Relaxed structures: I4/m Ti4O5(100) on Fm-3m Cu(111)

3 cells of Ti4O5(100) on 15 of Cu(111), with [011] along [01-1]; the film is strained by +3.9% and −2.8% in the plane and −0.4% along its normal. The learned potential PET-MAD placed the film on the substrate, for up to three pairs of terminations. DFT then relaxed up to 6 Å on each side of the interface, with the rest of the substrate held and the rest of the film rigid, and the same atoms of each slab alone.

The interface (90 Cu, 60 O and 48 Ti atoms), relaxed in r2SCAN+rVV10:
198
Lattice="-3.7859 -6.5574 0 8.8338 -6.5574 0 0 0 38.4" pbc="T T F"
Cu 2.525 -10.205 7.069
Cu 5.048 -10.205 7.069
Cu -1.261 -8.019 7.069
Cu 1.262 -8.019 7.069
Cu 3.787 -8.019 7.069
Cu 6.31 -8.019 7.069
Cu -2.523 -5.834 7.069
Cu 0.001 -5.834 7.069
Cu 2.525 -5.834 7.069
Cu 5.048 -5.834 7.069
Cu 7.572 -5.834 7.069
Cu -1.261 -3.648 7.069
Cu 1.262 -3.648 7.069
Cu 3.787 -3.648 7.069
Cu 0.001 -1.462 7.069
Cu 5.048 -11.663 9.097
Cu 1.262 -9.477 9.097
Cu 3.786 -9.477 9.097
Cu 6.31 -9.477 9.097
Cu -2.524 -7.291 9.097
Cu 0 -7.291 9.097
Cu 2.524 -7.291 9.097
Cu 5.048 -7.291 9.097
Cu 7.572 -7.291 9.097
Cu -1.262 -5.106 9.097
Cu 1.262 -5.106 9.097
Cu 3.786 -5.106 9.097
Cu 6.31 -5.106 9.097
Cu 0 -2.92 9.097
Cu 2.524 -2.92 9.097
Cu 3.791 -10.927 11.129
Cu 0.005 -8.741 11.129
Cu 2.529 -8.741 11.129
Cu 5.053 -8.741 11.129
Cu -3.781 -6.555 11.129
Cu -1.257 -6.555 11.129
Cu 1.267 -6.555 11.129
Cu 3.791 -6.555 11.129
Cu 6.315 -6.555 11.129
Cu -2.519 -4.369 11.129
Cu 0.005 -4.369 11.129
Cu 2.529 -4.369 11.129
Cu 5.053 -4.369 11.129
Cu -1.257 -2.184 11.129
Cu 1.267 -2.184 11.129
Cu 1.257 -8.037 13.143
Cu 6.317 -8.035 13.149
Cu -0.012 -1.47 13.148
Cu 2.524 -10.209 13.199
Cu 5.052 -10.197 13.195
Cu -1.251 -8.018 13.156
Cu 3.784 -8.02 13.151
Cu -2.523 -5.814 13.169
Cu 0.006 -5.819 13.203
Cu 2.52 -5.813 13.182
Cu 5.053 -5.82 13.18
Cu 7.571 -5.821 13.204
Cu -1.262 -3.646 13.19
Cu 1.264 -3.644 13.202
Cu 3.788 -3.637 13.184
Cu -2.556 -7.317 15.11
Cu 2.47 -7.316 15.132
Cu 5.056 -7.327 15.133
Cu 0.021 -7.318 15.182
Cu 7.535 -7.319 15.184
Cu -1.285 -5.072 15.242
Cu 3.77 -5.059 15.209
Cu 5.034 -11.623 15.267
Cu 1.241 -9.483 15.271
Cu 3.764 -9.477 15.253
Cu 6.3 -9.482 15.285
Cu 1.248 -5.065 15.346
Cu 6.287 -5.078 15.321
Cu -0.035 -2.922 15.254
Cu 2.521 -2.912 15.26
Cu -1.299 -6.645 17.037
Cu 3.753 -6.629 16.973
Cu -0.023 -0.073 17.091
Cu 6.236 -6.63 17.227
Cu 2.495 -8.798 17.316
Cu 5.007 -8.819 17.334
Cu 1.248 -6.606 17.277
Cu 1.225 -2.272 17.264
Cu 6.29 -10.948 17.443
Cu -0.035 -8.771 17.437
Cu 7.539 -8.759 17.436
Cu 3.767 -10.964 17.498
Cu -0.103 -4.375 17.495
Cu 2.56 -4.384 17.467
Cu 4.978 -4.359 17.461
Ti 3.544 -6.375 19.319
Ti -0.63 -6.35 19.345
Ti 7.76 -6.357 19.351
O -2.754 -6.279 19.436
O 1.451 -6.286 19.381
O 5.637 -6.281 19.391
Ti 1.12 -1.703 19.741
Ti 1.522 -8.264 19.825
Ti 5.765 -8.252 19.817
O 7.858 -8.165 20.009
O -0.578 -8.149 20.029
O 3.638 -8.144 20.038
Ti 3.869 -10.042 20.227
Ti -0.782 -3.521 20.235
Ti 3.439 -3.504 20.235
O 1.73 -10.213 20.588
O 5.941 -10.212 20.592
O 1.292 -3.634 20.601
O 3.496 -5.412 21.149
O 3.926 -11.975 21.161
O -0.725 -5.418 21.175
Ti -2.808 -5.678 21.317
Ti 1.397 -5.668 21.296
Ti 5.638 -5.666 21.291
O 1.512 -7.565 21.817
O 5.734 -7.565 21.818
O 1.092 -1.014 21.818
O 3.75 -9.592 22.446
O -0.876 -3.03 22.442
O 3.321 -3.032 22.438
Ti 1.609 -9.382 22.518
Ti 5.827 -9.382 22.522
Ti 1.191 -2.812 22.527
Ti 3.772 -11.52 23.224
O 5.892 -11.308 23.183
Ti -0.851 -4.96 23.23
Ti 3.345 -4.964 23.219
O 1.258 -4.758 23.168
O 5.46 -4.762 23.166
Ti -2.647 -6.75 23.696
Ti 1.558 -6.751 23.689
Ti 5.769 -6.75 23.69
O -0.558 -6.933 23.836
O 3.649 -6.932 23.835
O 7.857 -6.933 23.837
Ti -0.424 -8.911 24.44
Ti 3.782 -8.91 24.447
Ti -0.847 -2.352 24.442
O 1.658 -8.752 24.455
O 5.864 -8.752 24.455
O 1.237 -2.195 24.455
O 3.84 -10.77 25.11
O -0.787 -4.212 25.11
O 3.419 -4.212 25.11
Ti -0.736 -6.067 25.741
Ti 3.47 -6.067 25.741
Ti 7.677 -6.067 25.741
O -2.807 -6.234 25.763
O 1.399 -6.234 25.763
O 5.606 -6.233 25.763
O -0.63 -8.069 26.381
O 3.577 -8.069 26.381
O 7.783 -8.069 26.381
Ti 1.441 -8.248 26.466
Ti 5.648 -8.248 26.466
Ti 1.02 -1.691 26.466
Ti 3.901 -10.007 26.982
Ti -0.726 -3.45 26.982
Ti 3.48 -3.45 26.982
O 1.772 -10.188 27.051
O 5.979 -10.188 27.051
O 1.351 -3.63 27.051
O 3.912 -11.985 27.729
O -0.715 -5.427 27.729
O 3.492 -5.427 27.729
Ti -2.805 -5.573 27.752
Ti 1.402 -5.573 27.752
Ti 5.609 -5.573 27.752
O 1.456 -7.479 28.343
O 5.662 -7.479 28.343
O 1.035 -0.921 28.343
O 3.619 -9.469 28.998
Ti 1.495 -9.359 28.98
Ti 5.702 -9.359 28.98
O -1.008 -2.912 28.998
O 3.198 -2.912 28.998
Ti 1.075 -2.802 28.98
O 5.808 -11.307 29.683
O 1.181 -4.75 29.683
O 5.387 -4.75 29.683
Ti 3.705 -11.472 29.802
Ti -0.922 -4.915 29.802
Ti 3.285 -4.915 29.802
Ti -2.783 -6.736 30.112
Ti 1.423 -6.736 30.112
Ti 5.63 -6.736 30.112
O -0.685 -6.794 30.458
O 3.522 -6.794 30.458
O 7.728 -6.794 30.458
Ti -0.611 -8.821 30.836
Ti 3.596 -8.821 30.836
Ti -1.031 -2.263 30.836
O 1.474 -8.587 30.93
O 5.681 -8.587 30.93
O 1.054 -2.03 30.93
O 3.623 -10.512 31.421
O -1.005 -3.955 31.421
O 3.202 -3.955 31.421

The strained slab of I4/m Ti4O5(100) alone (60 O and 48 Ti atoms), relaxed in r2SCAN+rVV10:
108
Lattice="-3.7859 -6.5574 0 8.8338 -6.5574 0 0 0 25.6" pbc="T T F"
O -3.013 -6.322 6.64
O 1.194 -6.322 6.64
O 5.4 -6.322 6.64
Ti -0.948 -6.273 6.951
Ti 3.258 -6.272 6.951
Ti 7.464 -6.272 6.951
O -0.731 -8.264 7.19
O 3.476 -8.264 7.19
O 7.682 -8.264 7.19
Ti 1.415 -8.121 7.58
Ti 5.621 -8.12 7.58
Ti 0.994 -1.563 7.58
O 1.398 -10.142 7.932
O 5.605 -10.142 7.932
O 0.978 -3.585 7.932
Ti 3.446 -10.064 8.069
Ti -1.181 -3.507 8.069
Ti 3.025 -3.507 8.069
Ti -2.851 -5.533 8.528
Ti 1.355 -5.533 8.528
Ti 5.562 -5.533 8.528
O 3.873 -12.071 8.757
O -0.754 -5.514 8.757
O 3.453 -5.514 8.757
O 1.377 -7.444 9.395
O 5.584 -7.444 9.395
O 0.957 -0.887 9.395
Ti 1.568 -9.378 9.914
Ti 5.775 -9.378 9.914
Ti 1.148 -2.821 9.914
O 3.688 -9.557 10.036
O -0.939 -2.999 10.036
O 3.267 -2.999 10.036
O 5.81 -11.373 10.563
O 1.183 -4.816 10.563
O 5.39 -4.816 10.563
Ti 3.677 -11.543 10.743
Ti -0.95 -4.986 10.743
Ti 3.256 -4.986 10.743
Ti -2.728 -6.734 11.258
Ti 1.479 -6.734 11.258
Ti 5.685 -6.734 11.258
O -0.64 -6.941 11.362
O 3.566 -6.941 11.362
O 7.773 -6.941 11.362
Ti -0.557 -8.916 12.016
Ti 3.649 -8.916 12.015
O 1.53 -8.765 11.965
O 5.736 -8.765 11.965
Ti -0.978 -2.358 12.016
O 1.109 -2.207 11.965
O 3.712 -10.783 12.619
O -0.915 -4.225 12.619
O 3.291 -4.225 12.619
O -2.935 -6.246 13.273
O 1.271 -6.246 13.273
O 5.478 -6.246 13.273
Ti -0.864 -6.08 13.25
Ti 3.342 -6.08 13.25
Ti 7.549 -6.08 13.25
O -0.758 -8.082 13.89
O 3.449 -8.082 13.89
O 7.655 -8.082 13.89
Ti 1.313 -8.261 13.975
Ti 5.52 -8.261 13.975
Ti 0.892 -1.704 13.975
Ti 3.773 -10.02 14.491
Ti -0.854 -3.462 14.491
Ti 3.352 -3.462 14.491
O 1.644 -10.201 14.561
O 5.851 -10.201 14.561
O 1.224 -3.643 14.561
O 3.784 -11.997 15.238
O -0.843 -5.44 15.238
O 3.364 -5.44 15.238
Ti -2.932 -5.586 15.262
Ti 1.274 -5.586 15.262
Ti 5.481 -5.586 15.262
O 1.328 -7.492 15.852
O 5.535 -7.492 15.852
O 0.907 -0.934 15.852
O 3.491 -9.482 16.508
Ti 1.367 -9.372 16.49
Ti 5.574 -9.372 16.49
O -1.136 -2.925 16.508
O 3.07 -2.925 16.508
Ti 0.947 -2.815 16.49
O 5.68 -11.32 17.192
O 1.053 -4.763 17.192
O 5.259 -4.763 17.192
Ti 3.577 -11.485 17.312
Ti -1.05 -4.928 17.312
Ti 3.157 -4.928 17.312
Ti -2.911 -6.749 17.622
Ti 1.296 -6.749 17.622
Ti 5.502 -6.749 17.622
O -0.813 -6.807 17.967
O 3.394 -6.807 17.967
O 7.6 -6.807 17.967
Ti 3.468 -8.834 18.346
Ti -1.159 -2.276 18.346
Ti 3.047 -2.276 18.346
O 1.346 -8.6 18.439
O 5.553 -8.6 18.439
O 0.926 -2.043 18.439
O 3.495 -10.525 18.931
O -1.133 -3.968 18.931
O 3.074 -3.968 18.931

The interface (90 Cu, 60 O and 48 Ti atoms), relaxed in r2SCAN+rVV10:
198
Lattice="-3.7859 -6.5574 0 8.8338 -6.5574 0 0 0 38.4" pbc="T T F"
Cu 2.525 -10.205 6.874
Cu 5.048 -10.205 6.874
Cu -1.261 -8.019 6.874
Cu 1.262 -8.019 6.874
Cu 3.787 -8.019 6.874
Cu 6.31 -8.019 6.874
Cu -2.523 -5.834 6.874
Cu 0.001 -5.834 6.874
Cu 2.525 -5.834 6.874
Cu 5.048 -5.834 6.874
Cu 7.572 -5.834 6.874
Cu -1.261 -3.648 6.874
Cu 1.262 -3.648 6.874
Cu 3.787 -3.648 6.874
Cu 0.001 -1.462 6.874
Cu 5.048 -11.663 8.901
Cu 1.262 -9.477 8.901
Cu 3.786 -9.477 8.901
Cu 6.31 -9.477 8.901
Cu -2.524 -7.291 8.901
Cu 0 -7.291 8.901
Cu 2.524 -7.291 8.901
Cu 5.048 -7.291 8.901
Cu 7.572 -7.291 8.901
Cu -1.262 -5.106 8.901
Cu 1.262 -5.106 8.901
Cu 3.786 -5.106 8.901
Cu 6.31 -5.106 8.901
Cu 0 -2.92 8.901
Cu 2.524 -2.92 8.901
Cu 3.791 -10.927 10.934
Cu 0.005 -8.741 10.934
Cu 2.529 -8.741 10.934
Cu 5.053 -8.741 10.934
Cu -3.781 -6.555 10.934
Cu -1.257 -6.555 10.934
Cu 1.267 -6.555 10.934
Cu 3.791 -6.555 10.934
Cu 6.315 -6.555 10.934
Cu -2.519 -4.369 10.934
Cu 0.005 -4.369 10.934
Cu 2.529 -4.369 10.934
Cu 5.053 -4.369 10.934
Cu -1.257 -2.184 10.934
Cu 1.267 -2.184 10.934
Cu 2.522 -10.182 13.004
Cu 5.038 -10.185 12.993
Cu -1.264 -8.005 12.971
Cu 1.26 -7.998 12.973
Cu 3.779 -8.012 12.989
Cu 6.302 -7.999 12.962
Cu -2.532 -5.818 12.976
Cu -0.004 -5.818 12.973
Cu 2.517 -5.82 12.98
Cu 5.043 -5.816 12.978
Cu 7.564 -5.821 12.969
Cu -1.267 -3.624 12.993
Cu 1.257 -3.63 13
Cu 3.784 -3.624 12.985
Cu -0.006 -1.458 12.974
Cu 5.01 -11.646 15.011
Cu 1.241 -9.409 15.041
Cu 6.278 -9.414 15.021
Cu -2.55 -7.293 15.004
Cu -0.031 -7.273 15.009
Cu 2.511 -7.277 15.032
Cu 5.022 -7.275 15.015
Cu 7.553 -7.284 14.996
Cu -1.282 -5.082 15.008
Cu 1.232 -5.092 15.021
Cu 3.762 -5.072 15.008
Cu 6.301 -5.083 15.018
Cu 2.502 -2.878 15.047
Cu 3.766 -9.455 15.11
Cu -0.019 -2.893 15.085
Cu 6.262 -10.856 16.961
Cu -1.33 -6.553 17.038
Cu 6.286 -6.574 17.028
Cu 8.806 -6.575 17.034
Cu 2.464 -4.333 17.042
Cu 5.038 -4.297 16.995
Cu 1.213 -6.592 17.056
Cu 3.769 -6.523 17.072
Cu -0.038 -4.358 17.119
Cu 3.752 -10.917 17.175
Cu -0.052 -8.726 17.177
Cu 4.999 -8.713 17.236
Cu 7.533 -8.728 17.17
Cu 2.511 -8.711 17.267
Cu 1.229 -2.183 17.261
Ti -2.732 -5.421 19.165
Ti 5.648 -5.374 19.198
Ti 1.493 -5.324 19.23
Ti -0.487 -7.458 19.44
Ti 7.818 -7.438 19.433
O 3.981 -11.94 19.527
Ti 3.595 -7.493 19.498
O -0.61 -5.402 19.537
O 3.569 -5.436 19.569
O -2.693 -7.107 20.042
O 5.698 -7.093 20.044
O 1.532 -7.083 20.059
O -0.395 -9.007 20.705
O 3.792 -9.02 20.723
O -0.841 -2.446 20.701
O 6.05 -11.055 21.085
O 1.42 -4.481 21.133
O 5.636 -4.495 21.114
Ti 3.96 -10.894 21.183
Ti -0.699 -4.31 21.161
Ti 3.541 -4.32 21.187
O -0.622 -6.337 21.895
O 3.581 -6.349 21.914
O 7.788 -6.347 21.88
Ti -2.748 -6.445 21.974
Ti 1.449 -6.442 21.998
Ti 5.655 -6.449 21.986
Ti -0.392 -8.193 22.535
Ti -0.817 -1.639 22.531
O 1.696 -8.423 22.609
O 5.902 -8.427 22.6
Ti 3.818 -8.199 22.555
O 1.271 -1.864 22.603
Ti 1.758 -10.432 23.121
Ti 5.966 -10.435 23.111
Ti 1.345 -3.87 23.132
O 3.858 -10.241 23.166
O -0.766 -3.677 23.153
O 3.441 -3.679 23.165
O -2.738 -5.713 23.865
O 1.468 -5.713 23.877
O 5.678 -5.715 23.871
O -0.582 -7.739 24.522
O 3.626 -7.736 24.529
O 7.835 -7.738 24.519
Ti 1.488 -7.591 24.492
Ti 5.7 -7.591 24.485
Ti 1.071 -1.029 24.486
O 1.623 -9.576 25.106
O 5.83 -9.576 25.106
O 1.203 -3.018 25.106
Ti 3.706 -9.751 25.209
Ti -0.921 -3.193 25.209
Ti 3.286 -3.193 25.209
Ti -2.663 -4.964 25.743
Ti 1.544 -4.964 25.743
Ti 5.75 -4.964 25.743
O 4.041 -11.7 25.849
O -0.586 -5.142 25.849
O 3.62 -5.142 25.849
Ti -0.475 -7.143 26.489
Ti 3.732 -7.143 26.489
Ti 7.938 -7.143 26.489
O -2.609 -6.98 26.463
O 1.598 -6.98 26.463
O 5.804 -6.98 26.463
O -0.45 -8.972 27.117
O 3.756 -8.972 27.117
O -0.871 -2.415 27.117
Ti 3.795 -10.841 27.694
Ti -0.832 -4.284 27.694
Ti 3.374 -4.284 27.694
O 5.932 -10.998 27.787
O 1.305 -4.441 27.787
O 5.511 -4.441 27.787
O -0.727 -6.29 28.352
O 3.48 -6.29 28.352
O 7.686 -6.29 28.352
Ti -2.848 -6.424 28.501
Ti 1.358 -6.424 28.501
Ti 5.565 -6.424 28.501
O 1.651 -8.389 29.044
O 5.857 -8.389 29.044
O 1.23 -1.831 29.044
Ti -0.447 -8.235 29.105
Ti 3.759 -8.235 29.105
Ti -0.868 -1.677 29.105
O 3.827 -10.305 29.666
O -0.8 -3.748 29.666
O 3.407 -3.748 29.666
Ti 1.74 -10.341 29.808
Ti 5.947 -10.341 29.808
Ti 1.32 -3.784 29.808
O -2.834 -5.588 30.37
O 1.373 -5.588 30.37
O 5.579 -5.588 30.37
Ti 1.411 -7.451 30.858
Ti 5.618 -7.451 30.858
Ti 0.991 -0.894 30.858
O -0.679 -7.508 31.13
O 3.527 -7.508 31.13
O 7.734 -7.508 31.13
Ti 3.628 -9.415 31.411
Ti -0.999 -2.857 31.411
Ti 3.208 -2.857 31.411
O 1.525 -9.425 31.668
O 5.732 -9.425 31.668
O 1.105 -2.867 31.668

The strained slab of I4/m Ti4O5(100) alone (60 O and 48 Ti atoms), relaxed in r2SCAN+rVV10:
108
Lattice="-3.7859 -6.5574 0 8.8338 -6.5574 0 0 0 25.6" pbc="T T F"
O 4.033 -11.706 6.644
O -0.594 -5.149 6.644
O 3.613 -5.149 6.644
Ti -2.671 -5.146 6.861
Ti 1.535 -5.146 6.862
Ti 5.742 -5.146 6.862
O -2.656 -7.063 7.053
O 1.551 -7.063 7.053
O 5.757 -7.063 7.053
Ti -0.546 -7.18 7.405
Ti 3.66 -7.18 7.404
Ti 7.866 -7.18 7.405
O -0.452 -9.022 7.84
O 3.754 -9.022 7.84
O -0.873 -2.465 7.84
Ti 3.868 -10.801 8.504
Ti -0.759 -4.244 8.504
Ti 3.448 -4.244 8.504
O 5.968 -10.775 8.612
O 1.341 -4.218 8.612
O 5.547 -4.218 8.612
Ti -2.705 -6.285 9.094
Ti 1.501 -6.285 9.094
Ti 5.708 -6.285 9.094
O -0.606 -6.172 9.243
O 3.601 -6.172 9.243
O 7.807 -6.172 9.243
Ti -0.487 -8.17 9.667
Ti 3.719 -8.17 9.667
Ti -0.908 -1.612 9.667
O 1.621 -8.244 9.953
O 5.828 -8.244 9.953
O 1.2 -1.687 9.953
O 3.834 -10.103 10.494
O -0.793 -3.546 10.494
O 3.414 -3.546 10.494
Ti 1.759 -10.312 10.588
Ti 5.965 -10.312 10.588
Ti 1.338 -3.754 10.588
O -2.764 -5.63 11.147
O 1.442 -5.63 11.147
O 5.649 -5.63 11.147
O -0.526 -7.609 11.794
O 3.681 -7.609 11.794
O 7.888 -7.609 11.794
Ti 1.578 -7.426 11.883
Ti 5.785 -7.426 11.883
Ti 1.158 -0.868 11.883
O 1.551 -9.403 12.423
O 5.758 -9.403 12.423
O 1.131 -2.846 12.423
Ti 3.634 -9.578 12.525
Ti -0.993 -3.021 12.525
Ti 3.213 -3.021 12.525
Ti -2.735 -4.792 13.06
Ti 1.472 -4.792 13.06
Ti 5.678 -4.792 13.06
O 3.969 -11.527 13.166
O -0.658 -4.97 13.166
O 3.548 -4.97 13.166
Ti -0.547 -6.97 13.806
Ti 3.659 -6.97 13.806
Ti 7.866 -6.97 13.806
O -2.681 -6.807 13.78
O 1.525 -6.807 13.78
O 5.732 -6.807 13.78
O -0.523 -8.8 14.433
O 3.684 -8.8 14.433
O -0.943 -2.242 14.433
Ti 3.723 -10.668 15.01
Ti -0.904 -4.111 15.01
Ti 3.302 -4.111 15.01
O 5.86 -10.825 15.103
O 1.233 -4.268 15.103
O 5.439 -4.268 15.103
O -0.799 -6.117 15.668
O 3.408 -6.117 15.668
O 7.614 -6.117 15.668
Ti -2.921 -6.252 15.818
Ti 1.286 -6.252 15.818
Ti 5.492 -6.252 15.818
O 1.578 -8.216 16.36
O 5.785 -8.216 16.36
Ti -0.52 -8.062 16.421
Ti 3.687 -8.062 16.421
Ti 7.894 -8.062 16.421
O 1.158 -1.659 16.36
O 3.755 -10.132 16.983
O -0.872 -3.575 16.983
O 3.335 -3.575 16.983
Ti 1.668 -10.169 17.124
Ti 5.875 -10.169 17.124
Ti 1.248 -3.611 17.124
O -2.906 -5.415 17.686
O 1.3 -5.415 17.686
O 5.507 -5.415 17.686
Ti 1.339 -7.279 18.174
Ti 5.546 -7.279 18.174
Ti 0.918 -0.721 18.174
O -0.752 -7.335 18.447
O 3.455 -7.335 18.447
O 7.662 -7.335 18.447
Ti 3.556 -9.242 18.728
Ti -1.071 -2.685 18.728
Ti 3.135 -2.685 18.728
O 1.453 -9.252 18.984
O 5.66 -9.252 18.984
O 1.032 -2.695 18.984

The interface (90 Cu, 60 O and 48 Ti atoms), relaxed in r2SCAN+rVV10:
198
Lattice="-3.7859 -6.5574 0 8.8338 -6.5574 0 0 0 38.4" pbc="T T F"
Cu 2.525 -10.205 7.06
Cu 5.048 -10.205 7.06
Cu -1.261 -8.019 7.06
Cu 1.262 -8.019 7.06
Cu 3.787 -8.019 7.06
Cu 6.31 -8.019 7.06
Cu -2.523 -5.834 7.06
Cu 0.001 -5.834 7.06
Cu 2.525 -5.834 7.06
Cu 5.048 -5.834 7.06
Cu 7.572 -5.834 7.06
Cu -1.261 -3.648 7.06
Cu 1.262 -3.648 7.06
Cu 3.787 -3.648 7.06
Cu 0.001 -1.462 7.06
Cu 5.048 -11.663 9.088
Cu 1.262 -9.477 9.088
Cu 3.786 -9.477 9.088
Cu 6.31 -9.477 9.088
Cu -2.524 -7.291 9.088
Cu 0 -7.291 9.088
Cu 2.524 -7.291 9.088
Cu 5.048 -7.291 9.088
Cu 7.572 -7.291 9.088
Cu -1.262 -5.106 9.088
Cu 1.262 -5.106 9.088
Cu 3.786 -5.106 9.088
Cu 6.31 -5.106 9.088
Cu 0 -2.92 9.088
Cu 2.524 -2.92 9.088
Cu 3.791 -10.927 11.12
Cu 0.005 -8.741 11.12
Cu 2.529 -8.741 11.12
Cu 5.053 -8.741 11.12
Cu -3.781 -6.555 11.12
Cu -1.257 -6.555 11.12
Cu 1.267 -6.555 11.12
Cu 3.791 -6.555 11.12
Cu 6.315 -6.555 11.12
Cu -2.519 -4.369 11.12
Cu 0.005 -4.369 11.12
Cu 2.529 -4.369 11.12
Cu 5.053 -4.369 11.12
Cu -1.257 -2.184 11.12
Cu 1.267 -2.184 11.12
Cu 2.528 -10.198 13.182
Cu 5.056 -10.197 13.177
Cu -1.255 -8.029 13.151
Cu 1.257 -8.023 13.15
Cu 3.796 -8.019 13.155
Cu 6.307 -8.034 13.152
Cu -2.515 -5.816 13.164
Cu -0.004 -5.821 13.17
Cu 2.525 -5.812 13.151
Cu 5.057 -5.821 13.174
Cu 7.571 -5.811 13.162
Cu -1.262 -3.644 13.195
Cu 1.264 -3.637 13.18
Cu 3.786 -3.643 13.172
Cu 0.002 -1.463 13.154
Cu -2.516 -7.289 15.145
Cu 2.503 -7.284 15.128
Cu 7.529 -7.289 15.137
Cu 5.028 -11.631 15.204
Cu 1.227 -9.46 15.231
Cu 3.784 -9.458 15.237
Cu -0.033 -7.28 15.185
Cu 5.047 -7.277 15.187
Cu 1.234 -5.086 15.216
Cu 3.77 -5.088 15.209
Cu 2.506 -2.899 15.241
Cu 6.289 -9.461 15.269
Cu -1.288 -5.084 15.291
Cu 6.303 -5.073 15.285
Cu -0.021 -2.893 15.266
Cu -0.026 -0.072 17.045
Cu 2.495 -8.739 17.216
Cu 1.242 -6.606 17.156
Cu 3.745 -6.588 17.155
Cu 2.495 -4.35 17.221
Cu 3.77 -10.882 17.34
Cu 6.253 -10.882 17.326
Cu -0.05 -8.686 17.325
Cu 5.023 -8.65 17.33
Cu 7.518 -8.715 17.32
Cu -1.327 -6.572 17.307
Cu 6.317 -6.56 17.285
Cu -0.022 -4.362 17.309
Cu 5.007 -4.349 17.309
Cu 1.264 -2.159 17.31
O 4.974 -10.931 19.136
O 0.313 -4.372 19.232
O 4.504 -4.363 19.223
Ti 5.062 -12.814 19.434
Ti 4.678 -6.251 19.516
Ti 0.342 -6.239 19.543
Ti 2.624 -8.289 19.624
O -1.732 -6.247 19.623
O 6.745 -6.238 19.645
O 2.512 -6.391 19.831
O 0.532 -8.154 20.18
O 4.657 -8.137 20.151
O 0.054 -1.544 20.25
Ti -1.599 -8.175 20.261
Ti 6.741 -8.174 20.267
Ti 4.904 -9.991 20.762
Ti 0.306 -3.405 20.804
Ti 4.379 -3.433 20.782
O 2.726 -9.986 20.909
O 2.364 -3.612 20.945
O -1.818 -3.6 20.957
O 4.967 -11.977 21.558
Ti -1.716 -5.634 21.57
Ti 6.656 -5.628 21.577
O 0.375 -5.452 21.581
O 4.54 -5.429 21.576
Ti 2.467 -5.698 21.686
O -1.617 -7.502 22.19
O 2.562 -7.528 22.232
O 6.749 -7.489 22.19
O 0.595 -9.531 22.846
O 4.772 -9.526 22.833
Ti 2.663 -9.273 22.891
Ti 6.838 -9.331 22.853
O 0.152 -2.971 22.854
Ti 2.238 -2.786 22.863
O 2.739 -11.277 23.468
O -1.9 -4.742 23.478
O 2.324 -4.708 23.528
Ti 4.808 -11.506 23.588
Ti 0.195 -4.95 23.606
Ti 4.416 -4.944 23.613
Ti -1.612 -6.701 24.074
Ti 2.585 -6.703 24.083
Ti 6.8 -6.692 24.073
O 0.475 -6.907 24.207
O 4.682 -6.902 24.209
O 0.058 -0.345 24.193
Ti 0.615 -8.87 24.85
Ti 4.822 -8.87 24.85
O 2.687 -8.707 24.824
O 6.894 -8.707 24.824
Ti 0.194 -2.313 24.85
O 2.267 -2.15 24.824
O 4.87 -10.725 25.479
O 0.243 -4.168 25.479
O 4.449 -4.168 25.479
Ti 4.921 -12.58 26.11
O -1.777 -6.189 26.133
O 2.429 -6.189 26.133
O 6.636 -6.189 26.133
Ti 0.293 -6.023 26.11
Ti 4.5 -6.023 26.11
Ti 2.443 -8.198 26.823
Ti 6.649 -8.198 26.823
O 0.362 -8.004 26.75
O 4.569 -8.004 26.75
Ti 2.022 -1.64 26.823
O -0.059 -1.446 26.75
Ti 4.898 -9.95 27.362
Ti 0.271 -3.393 27.362
Ti 4.477 -3.393 27.362
O 2.761 -10.108 27.466
O -1.866 -3.551 27.466
O 2.341 -3.551 27.466
O 4.869 -11.953 28.053
Ti -1.876 -5.503 28.146
Ti 2.33 -5.502 28.146
Ti 6.537 -5.503 28.146
O 0.242 -5.395 28.053
O 4.449 -5.395 28.053
O -1.688 -7.475 28.706
O 2.519 -7.475 28.706
O 6.725 -7.475 28.706
O 0.462 -9.414 29.346
O 4.669 -9.414 29.346
O 0.041 -2.856 29.346
Ti 2.549 -9.435 29.505
Ti 6.756 -9.435 29.505
Ti 2.129 -2.878 29.505
Ti 5.058 -11.449 29.988
Ti 0.431 -4.892 29.988
Ti 4.637 -4.892 29.988
O 2.93 -11.383 30.185
O -1.697 -4.826 30.185
O 2.509 -4.826 30.185
Ti -1.688 -6.831 30.49
Ti 2.518 -6.831 30.49
Ti 6.725 -6.831 30.49
O 0.46 -6.675 30.864
O 4.666 -6.675 30.864
O 0.039 -0.117 30.864
Ti 0.703 -8.649 31.141
Ti 4.91 -8.649 31.141
Ti 0.283 -2.091 31.141
O 2.748 -8.601 31.435
O 6.954 -8.601 31.435
O 2.327 -2.044 31.435
